Relaxed structures from a DFT study of gaseous Si(iPr)Cl3; name: trichloro(isopropyl)silane

They can include metastable forms and fragments. An ion may have rearranged or come apart. Learned potentials proposed many of the starting structures.

The neutral form of Si(iPr)Cl3 (3 C, 3 Cl, 7 H and 1 Si atoms, singlet), relaxed in ωB97X-D3(BJ):
14
pbc="F F F"
Si 0.528 1.452 -0.45
C 0.259 -0.639 1.388
C -0.437 0.001 0.179
C -0.695 -1.016 -0.941
H 1.243 -1.046 1.105
H 0.414 0.083 2.204
H -0.346 -1.471 1.782
H -1.403 0.429 0.505
H 0.252 -1.439 -1.314
H -1.222 -0.563 -1.795
H -1.309 -1.851 -0.567
Cl 2.363 0.864 -1.113
Cl -0.442 2.353 -1.998
Cl 0.796 2.843 1.014

The cation of Si(iPr)Cl3 (3 C, 3 Cl, 7 H and 1 Si atoms, charge +1, doublet), relaxed in ωB97X-D3(BJ):
14
pbc="F F F"
Si 1.545 -0.708 -0.548
C -1.264 -0.841 0.335
C -0.406 0.203 -0.297
C -0.164 1.487 0.425
H -1.039 -0.99 1.401
H -2.301 -0.445 0.277
H -1.266 -1.799 -0.2
H -0.479 0.28 -1.4
H 0.586 2.131 -0.051
H 0.066 1.34 1.49
H -1.129 2.037 0.377
Cl 2.1 -1.038 1.327
Cl 2.585 0.676 -1.513
Cl 1.166 -2.331 -1.622

The anion of Si(iPr)Cl3 (3 C, 3 Cl, 7 H and 1 Si atoms, charge -1, doublet), relaxed in ωB97X-D3(BJ):
14
pbc="F F F"
Si 0.739 1.517 -0.389
C 0.353 -0.637 1.383
C -0.327 0.047 0.191
C -0.691 -0.961 -0.901
H 1.309 -1.095 1.075
H 0.565 0.083 2.19
H -0.284 -1.439 1.8
H -1.252 0.533 0.546
H 0.204 -1.487 -1.269
H -1.162 -0.466 -1.765
H -1.398 -1.718 -0.511
Cl 2.288 0.335 -1.57
Cl -0.348 2.333 -2.022
Cl 0.002 2.954 1.242
